Relaxed point defects in ZrW2O8 (P213)

Each is one defect in a periodic cell, named by the atoms that it adds and removes. Nearby atoms may have rearranged, and its site needn't be the most stable one. Unless it was free, the lattice is the bulk crystal's, which may come from another functional.

Al in place of one Zr atom (AlO64W16Zr7, charge +1), loosely relaxed in r2SCAN:
88
Lattice="9.2094 9.2094 0 9.2094 0 -9.2094 0 9.2094 -9.2094" pbc="T T T"
O 16.583 16.717 -18.109
O 14.121 15.504 -16.71
O 12.112 13.321 -16.605
Al 11.55 11.566 -16.073
Zr 16.073 16.134 -16.14
O 8.799 7.49 -15.578
O 10.905 9.816 -15.631
O 15.479 18.102 -15.607
O 13.306 11.026 -15.512
W 10.082 8.459 -14.719
O 11.023 12.12 -14.308
O 15.625 15.584 -14.216
O 13.679 13.695 -13.949
O 9.059 9.47 -13.751
O 6.335 10.902 -13.478
O 15.492 10.928 -13.504
O 10.98 7.586 -13.394
W 14.67 14.684 -12.953
W 10.607 12.415 -12.59
O 8.875 12.034 -12.243
O 10.885 4.95 -12.076
O 18.092 12.025 -12.143
O 10.914 14.13 -12.125
O 13.406 15.636 -12.054
O 15.563 13.414 -12
O 6.814 6.816 -11.6
O 11.602 11.393 -11.576
Zr 11.498 6.899 -11.476
Zr 6.938 11.505 -11.526
Zr 16.125 11.495 -11.549
Zr 11.485 16.088 -11.498
O 12.063 8.801 -10.953
O 7.535 9.541 -11.036
O 16.704 9.526 -11.039
O 9.536 7.397 -10.877
O 2.838 8.811 -10.931
O 14.215 11.074 -10.916
O 9.515 16.596 -10.917
O 5.02 10.996 -10.837
W 7.819 7.826 -10.599
W 3.693 10.097 -9.962
W 12.922 10.132 -10.048
O 7.481 2.847 -9.616
O 7.463 12.069 -9.624
O 12.025 6.183 -9.54
O 12.013 15.496 -9.529
O 9.459 4.673 -9.349
O 9.41 13.914 -9.244
O 13.902 9.186 -9
O 7.386 7.551 -8.882
O 4.66 9.082 -8.945
O 11.936 11.075 -8.843
O 2.77 10.925 -8.618
W 8.448 3.706 -8.326
W 8.366 12.934 -8.295
W 12.405 5.831 -7.809
W 3.193 6.051 -7.798
O 9.795 2.797 -7.493
O 4.936 6.352 -7.523
O 7.572 5.03 -7.427
O 7.495 14.226 -7.352
O 9.572 11.955 -7.349
O 12.008 13.577 -7.322
O 7.161 2.376 -6.955
O 6.83 11.608 -7.034
Zr 6.889 6.949 -6.919
Zr 11.542 11.555 -6.87
O 11.386 6.846 -6.814
O 2.254 7.18 -6.835
O 11.062 9.587 -6.465
O 8.793 7.465 -6.357
O 6.171 8.883 -6.383
O 13.562 11.101 -6.409
W 6.035 1.414 -6.011
W 5.817 10.615 -6.01
W 10.116 8.376 -5.489
O 6.435 6.305 -5.028
O 11.089 12.024 -4.852
O 4.456 4.457 -4.754
O 9.16 9.414 -4.511
O 11.06 7.505 -4.198
W 5.444 5.451 -3.762
W 1.404 3.207 -3.168
O 4.175 6.44 -2.91
O 6.298 4.186 -2.769
O 6.793 6.804 -2.413
O 2.369 2.266 -2.043
W 7.797 7.809 -1.408

Al in place of one Zr atom (AlO64W16Zr7, atomic moments summing to 0.8 μB), loosely relaxed in r2SCAN:
88
Lattice="9.2094 9.2094 0 9.2094 0 -9.2094 0 9.2094 -9.2094" pbc="T T T"
O 16.59 16.712 -18.108
O 14.13 15.499 -16.711
O 12.126 13.31 -16.617
Al 11.551 11.551 -16.078
Zr 16.083 16.124 -16.134
O 8.804 7.49 -15.591
O 10.913 9.794 -15.642
O 15.479 18.09 -15.604
O 13.31 11.01 -15.504
W 10.08 8.457 -14.715
O 11.012 12.125 -14.318
O 15.638 15.579 -14.209
O 13.687 13.687 -13.944
O 9.065 9.462 -13.743
O 6.332 10.89 -13.472
O 15.499 10.918 -13.5
O 10.988 7.572 -13.4
W 14.676 14.677 -12.953
W 10.602 12.412 -12.6
O 8.867 12.04 -12.247
O 10.892 4.945 -12.085
O 18.091 12.025 -12.15
O 10.919 14.126 -12.127
O 13.418 15.637 -12.052
O 15.578 13.419 -11.993
O 6.824 6.827 -11.589
O 11.59 11.386 -11.588
Zr 11.502 6.897 -11.487
Zr 6.931 11.502 -11.522
Zr 16.123 11.496 -11.546
Zr 11.494 16.082 -11.504
O 12.078 8.794 -10.974
O 7.552 9.548 -11.02
O 16.71 9.521 -11.04
O 9.547 7.4 -10.87
O 2.829 8.802 -10.929
O 14.213 11.075 -10.929
O 9.519 16.588 -10.921
O 5.019 10.988 -10.845
W 7.831 7.831 -10.588
W 12.929 10.121 -10.059
W 3.704 10.078 -9.961
O 7.49 2.83 -9.617
O 12.04 6.175 -9.55
O 7.445 12.077 -9.626
O 12.023 15.482 -9.536
O 9.461 4.678 -9.356
O 9.408 13.912 -9.24
O 4.675 9.063 -8.956
O 13.911 9.181 -9.011
O 7.403 7.554 -8.87
O 11.934 11.058 -8.856
O 2.777 10.914 -8.628
W 8.458 3.705 -8.34
W 8.361 12.93 -8.299
W 12.415 5.82 -7.817
W 3.205 6.025 -7.806
O 9.793 2.779 -7.506
O 4.948 6.333 -7.529
O 7.573 5.018 -7.428
O 9.566 11.935 -7.364
O 12.027 13.544 -7.345
O 7.49 14.213 -7.346
O 7.135 2.37 -6.95
O 6.834 11.59 -7.028
Zr 6.899 6.931 -6.917
Zr 11.532 11.532 -6.888
O 11.394 6.833 -6.825
O 2.263 7.136 -6.835
O 11.057 9.565 -6.484
O 6.174 8.867 -6.377
O 13.544 11.074 -6.395
O 8.796 7.444 -6.341
W 6.024 1.402 -6.006
W 5.82 10.601 -6.005
W 10.122 8.361 -5.489
O 6.437 6.301 -5.025
O 11.073 12.027 -4.877
O 4.452 4.451 -4.758
O 9.181 9.408 -4.507
O 11.074 7.489 -4.205
W 5.443 5.443 -3.766
W 1.402 3.203 -3.186
O 4.183 6.435 -2.909
O 6.301 4.184 -2.773
O 6.795 6.801 -2.409
O 2.371 2.256 -2.077
W 7.803 7.805 -1.406

Al in place of one Zr atom (AlO128W32Zr15, charge -1), relaxed in r2SCAN:
176
Lattice="9.2094 -9.2094 -9.2094 9.2094 9.2094 -9.2094 9.2094 -9.2094 9.2094" pbc="T T T"
Zr 16.154 -2.277 -16.124
O 18.026 -1.664 -15.616
O 15.666 -2.872 -14.219
O 15.579 1.685 -13.488
W 14.668 -3.756 -12.98
O 20.061 -4.258 -12.089
O 13.406 -2.796 -12.089
O 15.539 -5.021 -12.012
O 16.004 -2.376 -11.607
Zr 20.683 -2.296 -11.568
O 11.581 -6.987 -11.369
O 20.781 -6.97 -11.412
Zr 11.513 -2.352 -11.432
O 11.613 2.22 -11.419
O 12.104 -0.431 -10.982
O 16.757 0.342 -10.996
O 14.265 1.796 -10.975
O 23.427 -7.391 -10.912
O 18.732 -1.815 -10.91
O 14.191 -7.375 -10.823
W 17.022 -1.386 -10.599
W 13.019 0.848 -10.059
W 12.906 -8.32 -9.901
O 16.61 -6.37 -9.617
O 21.223 -2.906 -9.577
O 12.043 -3.047 -9.52
O 12.022 6.261 -9.543
O 9.476 -4.508 -9.334
O 18.579 -4.524 -9.313
O 14.025 -0.13 -9.068
O 13.914 -9.328 -8.94
O 16.618 -1.702 -8.882
O 21.158 -7.513 -8.8
O 12.078 1.766 -8.801
O 11.97 -7.436 -8.659
W 8.517 -5.515 -8.322
W 17.55 -5.493 -8.333
W 21.632 -3.225 -7.864
W 12.402 -3.408 -7.784
W 12.41 6.002 -7.814
O 21.29 -4.941 -7.463
O 14.12 -2.938 -7.478
O 9.623 2.737 -7.515
O 18.774 -6.479 -7.416
O 9.762 -6.448 -7.439
O 12.113 -5.116 -7.38
O 7.596 -4.229 -7.377
O 16.687 -4.207 -7.383
O 12.076 4.292 -7.373
O 7.51 5.007 -7.393
O 7.056 -6.841 -6.987
O 16.036 -6.804 -7.033
O 7.007 2.366 -6.966
Zr 16.068 -11.435 -6.904
Al 11.522 -6.897 -6.896
Zr 20.726 -6.897 -6.887
Zr 16.057 -2.305 -6.93
Zr 11.534 2.306 -6.895
O 11.426 -11.363 -6.837
O 20.637 -11.423 -6.799
O 11.389 -2.381 -6.801
O 11.003 0.355 -6.472
O 15.373 -9.524 -6.375
O 24.678 -9.547 -6.396
O 10.976 -8.657 -6.443
O 8.803 -1.811 -6.369
O 18.001 -1.838 -6.356
O 15.51 -0.328 -6.392
O 17.987 -10.981 -6.312
O 20.182 -8.801 -6.343
O 13.301 -7.385 -6.307
O 22.71 -7.374 -6.344
O 13.493 1.797 -6.274
W 15.01 -7.787 -6.018
W 24.419 -7.819 -6.007
W 15.215 1.394 -5.974
W 10.095 -9.902 -5.508
W 10.085 -0.871 -5.489
W 19.252 -0.852 -5.483
W 19.268 -10.059 -5.399
O 11.039 -6.307 -5.116
O 15.623 -12.095 -5.012
O 6.408 -2.883 -5.021
O 15.63 -2.853 -5.008
O 20.219 -6.273 -4.929
O 10.957 2.868 -4.939
O 13.678 -4.74 -4.745
O 22.833 -4.722 -4.73
O 13.685 4.418 -4.728
O 9.082 -8.948 -4.498
O 18.25 0.145 -4.508
O 9.102 0.155 -4.52
O 18.291 -9.068 -4.392
O 15.483 -7.481 -4.302
O 6.33 1.64 -4.256
O 15.614 1.698 -4.255
O 20.22 -10.972 -4.153
O 11.045 -10.821 -4.225
O 11.033 -1.736 -4.203
W 14.669 -3.752 -3.753
W 5.436 -3.746 -3.753
W 14.665 -12.985 -3.748
W 10.632 -6.018 -3.408
W 19.816 -5.973 -3.206
W 10.551 3.214 -3.226
O 8.894 -6.373 -3.051
O 13.397 -12.017 -2.88
O 18.093 -6.388 -2.914
O 10.941 -4.302 -2.934
O 13.412 -2.795 -2.853
O 4.204 -2.745 -2.863
O 8.836 2.806 -2.912
O 15.556 -14.22 -2.751
O 20.107 -13.488 -2.843
O 6.324 -5.013 -2.798
O 15.568 -5.01 -2.796
O 20.125 -4.254 -2.807
O 16.032 -11.604 -2.411
O 11.609 -7.037 -2.38
Zr 6.984 -6.905 -2.352
Zr 16.118 -6.931 -2.366
O 6.819 -2.414 -2.381
O 16.012 -2.407 -2.4
Zr 16.146 -16.127 -2.266
Zr 11.491 -2.365 -2.303
Zr 2.294 -2.264 -2.274
Zr 6.849 2.263 -2.294
O 12.058 -9.62 -1.809
O 16.718 -8.882 -1.805
O 12.068 -0.42 -1.839
O 7.51 0.312 -1.814
O 16.717 0.312 -1.817
O 18.756 -11.001 -1.668
O 14.214 -7.383 -1.741
O 9.541 -1.801 -1.701
O 18.732 -1.818 -1.705
O 2.798 -0.391 -1.661
W 17.029 -10.599 -1.399
W 7.823 -1.398 -1.387
W 17.018 -1.402 -1.399
W 12.932 -8.332 -0.871
W 12.938 0.834 -0.854
O 16.758 -15.627 -0.391
O 16.581 -6.36 -0.419
O 7.435 -6.313 -0.432
O 12.027 -2.908 -0.324
O 18.558 -4.506 -0.171
O 9.342 -4.388 -0.13
O 13.919 -0.166 0.141
O 13.904 -9.306 0.159
O 16.605 -10.907 0.312
O 7.424 -1.665 0.341
O 16.606 -1.702 0.316
O 11.946 -7.413 0.351
W 17.566 -5.484 0.832
W 8.357 -5.4 0.848
W 12.444 -3.205 1.398
O 14.16 -12.086 1.646
O 4.927 -2.835 1.692
O 14.162 -2.803 1.705
O 9.622 -6.343 1.755
O 12.149 -4.929 1.796
O 7.442 -4.157 1.802
O 7.002 -6.805 2.222
Zr 16.125 -11.57 2.263
Zr 11.525 -6.887 2.303
O 11.448 -11.418 2.373
O 10.908 -8.8 2.736
O 15.512 -9.582 2.806
O 13.48 -7.463 2.868
W 15.195 -7.869 3.215
O 11.044 -6.343 4.286
O 13.682 -4.735 4.428
O 11.026 -10.905 5.011
W 10.603 -6.006 5.996
O 8.874 -6.395 6.255

Sb in place of one Zr atom (O64SbW16Zr7, charge +1), relaxed in r2SCAN:
88
Lattice="9.2094 9.2094 0 9.2094 0 -9.2094 0 9.2094 -9.2094" pbc="T T T"
O 16.62 16.724 -18.09
O 14.117 15.536 -16.713
O 12.098 13.346 -16.577
Sb 11.505 11.504 -16.124
Zr 16.093 16.134 -16.131
O 11.095 9.622 -15.769
O 15.488 18.089 -15.606
O 8.796 7.474 -15.527
O 13.346 11.051 -15.531
W 10.115 8.425 -14.728
O 11.052 12.097 -14.283
O 15.623 15.559 -14.224
O 13.67 13.671 -13.959
O 9.197 9.555 -13.824
O 6.373 10.896 -13.48
O 15.536 10.914 -13.513
O 10.969 7.542 -13.394
W 14.662 14.663 -12.966
W 10.61 12.409 -12.535
O 8.893 12.045 -12.193
O 18.089 12.023 -12.143
O 10.916 14.114 -12.091
O 13.402 15.62 -12.07
O 10.896 4.938 -12.045
O 15.558 13.403 -12.007
O 6.813 6.82 -11.6
Zr 11.495 6.891 -11.491
O 11.586 11.408 -11.513
Zr 6.927 11.497 -11.529
Zr 16.135 11.497 -11.536
Zr 11.496 16.091 -11.493
O 12.078 8.788 -10.985
O 7.56 9.539 -11.048
O 16.724 9.539 -11.009
O 9.536 7.371 -10.86
O 2.892 8.794 -10.945
O 5.024 10.971 -10.877
O 14.228 11.028 -10.935
O 9.537 16.618 -10.907
W 7.821 7.823 -10.597
W 3.691 10.115 -9.995
W 12.972 10.061 -10.039
O 7.476 2.893 -9.625
O 7.435 12.077 -9.631
O 12.045 6.229 -9.526
O 12.021 15.49 -9.537
O 9.398 13.956 -9.325
O 9.556 4.598 -9.222
O 13.956 9.092 -9.021
O 7.373 7.562 -8.88
O 4.596 9.197 -8.864
O 11.981 10.985 -8.831
O 2.651 11.097 -8.798
W 8.38 12.971 -8.357
W 8.426 3.692 -8.305
W 12.411 5.885 -7.809
W 3.213 5.995 -7.814
O 4.942 6.373 -7.525
O 7.542 5.024 -7.449
O 9.59 11.982 -7.435
O 12.098 13.493 -7.402
O 7.483 14.227 -7.391
O 9.623 2.652 -7.324
O 7.021 2.396 -6.994
O 6.909 11.586 -7.008
Zr 6.892 6.927 -6.923
Zr 11.525 11.524 -6.896
O 11.413 6.908 -6.83
O 2.22 7.022 -6.808
O 6.228 8.892 -6.373
O 10.986 9.589 -6.438
O 8.789 7.435 -6.34
O 13.493 11.017 -6.323
W 5.994 1.394 -5.998
W 5.885 10.609 -6.008
W 10.063 8.38 -5.446
O 6.426 6.318 -5.026
O 11.018 12.097 -4.927
O 4.457 4.455 -4.754
O 9.096 9.4 -4.462
O 11.029 7.483 -4.191
W 5.446 5.447 -3.763
W 1.394 3.21 -3.216
O 4.182 6.425 -2.893
O 6.318 4.185 -2.782
O 6.808 6.816 -2.397
O 2.396 2.213 -2.19
W 7.816 7.818 -1.393

Sb in place of one Zr atom (O64SbW16Zr7, charge -1), loosely relaxed in r2SCAN:
88
Lattice="9.2094 9.2094 0 9.2094 0 -9.2094 0 9.2094 -9.2094" pbc="T T T"
O 16.617 16.721 -18.094
O 14.229 15.612 -16.842
Zr 16.101 16.147 -16.13
Sb 11.612 11.618 -16.018
O 11.033 9.617 -15.759
O 8.815 7.467 -15.642
O 15.468 18.079 -15.546
W 10.06 8.464 -14.766
O 15.583 15.533 -14.232
O 13.626 13.627 -13.974
O 10.662 12.119 -13.932
O 9.056 9.5 -13.83
O 10.983 7.574 -13.478
O 15.629 10.786 -13.389
O 6.359 10.906 -13.407
W 14.62 14.624 -12.988
W 10.473 12.48 -12.23
O 18.076 12.067 -12.139
O 13.38 15.596 -12.083
O 10.892 5.014 -12.041
O 15.53 13.386 -12.016
O 10.773 14.241 -11.977
O 8.791 12.002 -11.802
O 6.781 6.789 -11.623
Zr 11.489 6.991 -11.593
Zr 16.141 11.485 -11.509
Zr 11.484 16.125 -11.481
Zr 6.827 11.49 -11.422
O 11.626 11.548 -11.295
O 12.037 8.932 -11.183
O 9.509 7.437 -10.977
O 2.749 8.838 -10.957
O 7.445 9.514 -10.976
O 16.711 9.518 -10.995
O 4.937 10.984 -10.858
O 14.237 11.068 -10.875
O 9.52 16.632 -10.906
W 7.792 7.793 -10.622
W 12.938 10.074 -10.095
W 3.642 10.075 -9.965
O 7.467 2.749 -9.587
O 11.998 6.598 -9.632
O 7.211 12.051 -9.479
O 9.148 13.975 -9.475
O 12.072 15.51 -9.542
O 9.477 4.586 -9.372
O 13.882 8.961 -9.176
O 7.444 7.445 -8.902
O 4.566 9.06 -8.929
O 12.016 10.882 -8.752
O 2.661 11.069 -8.82
W 8.458 3.648 -8.354
W 8.302 12.977 -8.354
W 12.456 6.238 -7.928
W 3.292 6.003 -7.827
O 11.986 4.579 -7.644
O 9.701 12.095 -7.601
O 5.015 6.396 -7.507
O 12.217 13.484 -7.451
O 9.619 2.666 -7.383
O 7.559 4.933 -7.434
O 7.514 14.238 -7.317
O 6.968 2.372 -6.944
Zr 7.005 6.825 -6.923
O 7.223 11.611 -6.853
Zr 11.533 11.562 -6.887
O 2.258 6.971 -6.819
O 11.58 7.274 -6.818
O 8.955 7.221 -6.378
O 6.636 8.787 -6.411
O 10.814 9.732 -6.356
O 4.558 10.707 -6.387
O 13.459 10.983 -6.234
W 6.233 10.481 -5.95
W 5.972 1.381 -5.922
W 10.068 8.33 -5.463
O 6.486 6.257 -5.015
O 10.953 12.234 -4.967
O 4.46 4.452 -4.764
O 8.936 9.185 -4.483
O 11.087 7.541 -4.186
W 5.448 5.445 -3.764
W 1.371 3.293 -3.235
O 4.184 6.471 -2.957
O 6.258 4.187 -2.735
O 6.788 6.794 -2.404
O 2.388 2.264 -2.274
W 7.798 7.8 -1.397

Sb in place of one Zr atom (O64SbW16Zr7, atomic moments summing to 1 μB), loosely relaxed in r2SCAN:
88
Lattice="9.2094 9.2094 0 9.2094 0 -9.2094 0 9.2094 -9.2094" pbc="T T T"
O 16.63 16.724 -18.091
O 12.148 13.484 -16.678
O 14.145 15.629 -16.733
Sb 11.516 11.516 -16.114
Zr 16.097 16.145 -16.13
O 11.078 9.548 -15.779
O 8.797 7.447 -15.551
O 15.505 18.103 -15.603
O 13.482 10.949 -15.48
W 10.097 8.411 -14.728
O 15.618 15.566 -14.22
O 10.952 12.146 -14.147
O 13.668 13.667 -13.963
O 9.16 9.53 -13.82
O 6.38 10.911 -13.473
O 15.63 10.894 -13.485
O 10.977 7.532 -13.402
W 14.659 14.659 -12.97
W 10.58 12.427 -12.418
O 8.859 12.039 -12.09
O 18.103 12.027 -12.125
O 13.406 15.616 -12.063
O 10.912 4.944 -12.038
O 15.565 13.408 -12.012
O 10.895 14.143 -11.999
O 6.813 6.819 -11.599
Zr 11.495 6.905 -11.513
Zr 6.905 11.496 -11.515
Zr 16.145 11.498 -11.533
Zr 11.497 16.095 -11.483
O 11.596 11.411 -11.432
O 2.868 8.795 -10.971
O 12.085 8.81 -11.044
O 7.546 9.539 -11.03
O 16.723 9.538 -11
O 14.228 11.043 -10.956
O 9.537 7.388 -10.875
O 5.016 10.978 -10.887
O 9.536 16.628 -10.907
W 7.821 7.822 -10.597
W 12.972 10.066 -10.075
W 3.691 10.096 -10.009
O 7.45 2.869 -9.624
O 12.038 6.334 -9.558
O 7.377 12.085 -9.609
O 12.025 15.506 -9.524
O 9.534 4.597 -9.257
O 9.334 13.968 -9.345
O 13.967 9.075 -9.085
O 7.391 7.548 -8.879
O 4.599 9.161 -8.888
O 2.64 11.079 -8.873
O 11.997 10.94 -8.815
W 8.344 12.972 -8.354
W 8.412 3.69 -8.323
W 3.228 5.969 -7.812
W 12.428 6.004 -7.838
O 4.948 6.379 -7.509
O 9.605 11.998 -7.48
O 12.158 13.448 -7.451
O 7.534 5.016 -7.443
O 7.464 14.229 -7.378
O 9.546 2.636 -7.341
O 6.927 2.428 -7.008
O 6.988 11.598 -7.005
Zr 6.906 6.905 -6.923
Zr 11.511 11.512 -6.908
O 2.205 6.929 -6.779
O 11.416 6.99 -6.819
O 6.334 8.86 -6.381
O 10.938 9.606 -6.422
O 8.812 7.373 -6.332
O 13.447 10.967 -6.263
W 5.968 1.397 -5.983
W 6.002 10.579 -5.991
W 10.067 8.344 -5.446
O 6.437 6.304 -5.019
O 10.968 12.158 -4.973
O 4.451 4.451 -4.758
O 9.075 9.333 -4.45
O 11.044 7.464 -4.19
W 5.443 5.444 -3.766
W 1.398 3.226 -3.241
O 4.189 6.437 -2.906
O 6.304 4.191 -2.771
O 6.807 6.813 -2.398
O 2.428 2.198 -2.284
W 7.816 7.817 -1.393

As in place of one O atom (AsO63W16Zr8, charge -1), loosely relaxed in r2SCAN:
88
Lattice="9.2094 9.2094 0 9.2094 0 -9.2094 0 9.2094 -9.2094" pbc="T T T"
O 16.612 16.733 -18.099
O 14.194 15.564 -16.831
Zr 16.092 16.156 -16.111
Zr 11.617 11.623 -16.011
O 8.817 7.448 -15.598
O 10.917 9.688 -15.631
O 13.469 10.657 -15.589
O 15.507 18.128 -15.604
W 10.04 8.431 -14.68
As 13.343 13.373 -14.298
O 10.651 12.037 -14.157
O 15.543 15.639 -14.25
O 9.018 9.388 -13.681
O 11.017 7.543 -13.422
O 15.56 10.798 -13.439
O 6.381 10.924 -13.443
W 14.633 14.641 -12.996
W 10.528 12.448 -12.417
O 18.126 12.029 -12.124
O 15.623 13.377 -12.094
O 10.795 14.191 -12.066
O 10.925 4.977 -12.035
O 13.377 15.543 -11.994
O 8.848 12.048 -11.945
O 6.834 6.835 -11.582
Zr 11.504 6.958 -11.532
Zr 6.881 11.505 -11.462
O 11.605 11.464 -11.46
Zr 16.153 11.52 -11.54
Zr 11.517 16.091 -11.476
O 12.1 8.874 -11.086
O 2.818 8.814 -10.974
O 16.73 9.533 -11.018
O 7.506 9.558 -10.963
O 9.557 7.457 -10.911
O 4.993 11.016 -10.873
O 14.234 11.094 -10.91
O 9.529 16.612 -10.899
W 7.835 7.837 -10.583
W 12.959 10.117 -10.074
W 3.734 10.036 -9.989
O 7.446 2.823 -9.607
O 12.053 6.479 -9.565
O 7.331 12.102 -9.547
O 12.021 15.51 -9.5
O 9.386 4.74 -9.403
O 9.349 13.923 -9.312
O 13.924 9.11 -9.069
O 4.732 9.014 -9.03
O 7.456 7.511 -8.861
O 11.977 11.004 -8.82
O 2.782 10.913 -8.734
W 8.428 3.74 -8.383
W 8.345 12.959 -8.304
W 12.452 5.998 -7.887
O 12.034 4.256 -7.786
W 3.242 6.011 -7.788
O 9.683 2.792 -7.5
O 4.976 6.381 -7.5
O 7.539 4.995 -7.404
O 9.6 11.976 -7.419
O 12.113 13.506 -7.381
O 7.51 14.234 -7.326
O 7.038 2.417 -6.956
O 6.961 11.603 -6.956
Zr 6.955 6.885 -6.916
Zr 11.531 11.532 -6.888
O 2.258 7.041 -6.789
O 11.464 6.956 -6.813
O 6.47 8.85 -6.369
O 11.001 9.599 -6.447
O 8.871 7.332 -6.32
O 13.503 11.039 -6.305
W 6.008 1.422 -5.966
W 6.001 10.531 -5.971
W 10.115 8.345 -5.463
O 6.45 6.31 -5.011
O 11.038 12.116 -4.915
O 4.461 4.467 -4.743
O 9.108 9.351 -4.499
O 11.09 7.509 -4.186
W 5.456 5.46 -3.751
W 1.422 3.245 -3.201
O 4.199 6.454 -2.899
O 6.308 4.201 -2.758
O 6.804 6.81 -2.405
O 2.416 2.254 -2.172
W 7.813 7.816 -1.397

As in place of one O atom (AsO63W16Zr8, charge +1), loosely relaxed in r2SCAN:
88
Lattice="9.2094 9.2094 0 9.2094 0 -9.2094 0 9.2094 -9.2094" pbc="T T T"
O 16.618 16.699 -18.116
O 14.122 15.662 -16.868
O 12.122 13.408 -16.716
Zr 16.066 16.157 -16.2
Zr 11.496 11.463 -16.137
O 10.858 9.609 -15.553
O 15.482 18.065 -15.577
O 8.736 7.354 -15.511
O 13.476 11.014 -15.488
W 9.99 8.319 -14.612
As 14.272 13.817 -14.571
O 15.457 15.379 -14.328
O 11.131 12.157 -14.148
O 8.981 9.261 -13.586
O 15.649 10.953 -13.48
O 10.965 7.43 -13.366
O 6.344 10.842 -13.445
W 10.593 12.4 -12.45
W 14.897 14.823 -12.531
O 8.859 12 -12.237
O 18.036 12.073 -12.123
O 10.91 4.922 -11.993
O 6.98 7.028 -11.971
O 10.874 14.112 -11.999
O 13.389 15.405 -11.791
O 15.473 13.443 -11.572
Zr 11.543 6.874 -11.492
Zr 16.131 11.433 -11.486
Zr 6.908 11.559 -11.545
Zr 11.427 16.077 -11.478
O 11.55 11.381 -11.413
O 2.948 8.755 -11.13
O 12.121 8.77 -10.98
O 16.694 9.508 -11.012
O 14.187 11.033 -10.993
O 5.002 11.054 -10.952
O 7.61 9.639 -10.896
O 9.527 16.643 -10.906
O 9.594 7.515 -10.835
W 7.878 7.905 -10.675
W 3.771 10.017 -10.107
W 12.972 10.069 -10.04
O 7.415 12.174 -9.669
O 7.415 2.724 -9.555
O 11.953 6.259 -9.534
O 11.907 15.575 -9.478
O 9.29 4.69 -9.393
O 9.364 14.039 -9.284
O 4.807 9.027 -9.16
O 7.341 7.44 -9.047
O 14.021 9.142 -9.044
O 2.77 10.804 -8.801
O 11.987 10.94 -8.784
W 8.36 13 -8.353
W 8.325 3.728 -8.347
W 12.403 5.947 -7.835
W 3.155 6.007 -7.785
O 7.405 5.023 -7.45
O 4.882 6.436 -7.531
O 9.604 12.012 -7.466
O 9.6 2.823 -7.417
O 12.094 13.483 -7.418
O 7.421 14.216 -7.384
O 7.005 11.566 -7.073
Zr 6.857 6.944 -6.99
O 6.984 2.397 -6.931
Zr 11.503 11.526 -6.877
O 11.395 6.93 -6.81
O 2.164 6.987 -6.74
O 8.778 7.422 -6.442
O 6.284 8.91 -6.395
O 10.93 9.598 -6.375
O 13.458 10.992 -6.275
W 5.962 1.371 -5.964
W 6.007 10.633 -5.995
W 10.042 8.308 -5.463
O 6.418 6.391 -5.073
O 10.979 12.12 -4.909
O 4.441 4.515 -4.836
O 9.038 9.252 -4.436
O 11.008 7.389 -4.204
W 5.449 5.481 -3.838
W 1.36 3.21 -3.192
O 6.348 4.214 -2.899
O 4.216 6.433 -2.897
O 6.819 6.786 -2.436
O 2.336 2.172 -2.188
W 7.799 7.792 -1.417

As in place of one O atom (AsO63W16Zr8, charge +3), loosely relaxed in r2SCAN:
88
Lattice="9.2094 9.2094 0 9.2094 0 -9.2094 0 9.2094 -9.2094" pbc="T T T"
O 16.629 16.91 -17.965
O 14.123 15.665 -16.758
O 12.112 13.554 -16.564
Zr 11.524 11.499 -16.137
Zr 16.137 16.125 -16.093
O 11.091 9.554 -15.673
O 13.545 11.159 -15.623
O 15.454 18.097 -15.62
O 8.748 7.484 -15.407
W 10.17 8.333 -14.667
O 15.439 15.537 -14.231
O 10.998 11.988 -14.112
O 11.075 7.258 -13.514
O 9.413 9.392 -13.545
O 15.566 11.071 -13.509
O 6.339 10.848 -13.445
O 13.275 14.323 -12.871
W 14.852 15.136 -12.596
W 10.459 12.257 -12.434
O 18.061 12.004 -12.273
O 8.743 11.917 -12.193
O 10.905 4.821 -11.962
O 10.716 13.955 -12.047
O 15.637 13.682 -11.832
Zr 11.975 15.679 -11.777
O 7.259 6.9 -11.7
O 4.718 7.242 -11.716
Zr 11.513 6.781 -11.569
Zr 16.109 11.744 -11.565
Zr 6.758 11.434 -11.478
O 12.167 8.78 -11.346
O 11.453 11.292 -11.255
O 11.532 17.795 -11.059
O 16.501 9.785 -11.031
O 14.105 11.217 -11
O 7.667 9.608 -10.864
O 4.91 10.685 -10.903
O 9.792 7.607 -10.658
W 8.045 7.916 -10.481
W 12.798 10.153 -10.388
W 15.872 8.296 -10.271
W 3.457 9.892 -10.148
O 14.203 8.871 -9.777
O 12.179 15.264 -9.73
O 7.423 2.984 -9.626
O 12.143 6.229 -9.612
O 7.307 12.149 -9.638
O 9.311 13.999 -9.452
O 9.382 4.851 -9.258
O 4.208 8.746 -9.127
O 2.705 10.965 -8.921
O 7.466 7.536 -8.84
O 12.157 10.492 -8.76
W 8.373 12.993 -8.433
W 8.376 3.821 -8.322
W 3.258 5.912 -7.956
W 12.423 6.023 -7.87
O 9.71 11.957 -7.714
O 9.636 2.814 -7.458
O 4.939 6.376 -7.5
O 12.203 13.386 -7.544
O 7.55 14.258 -7.393
O 7.493 5.058 -7.326
O 2.128 6.884 -7.057
O 6.987 2.397 -6.971
O 11.343 7.156 -7.016
O 7.114 11.618 -7.005
Zr 6.853 6.949 -6.859
Zr 11.533 11.51 -6.94
O 6.289 8.938 -6.374
O 13.454 10.981 -6.313
O 8.818 7.435 -6.196
O 10.838 9.679 -6.146
W 5.967 1.392 -5.979
W 6.025 10.683 -6.023
W 10.315 8.108 -5.482
O 10.972 12.236 -5.062
O 6.471 6.366 -4.943
O 4.533 4.402 -4.841
O 11.486 7.146 -4.471
O 9.571 8.691 -3.859
W 5.458 5.391 -3.791
W 1.374 3.153 -3.321
O 4.181 6.323 -2.911
O 6.301 4.165 -2.755
O 2.335 2.002 -2.413
O 6.617 7.011 -2.229
As 9.748 8.016 -2.176
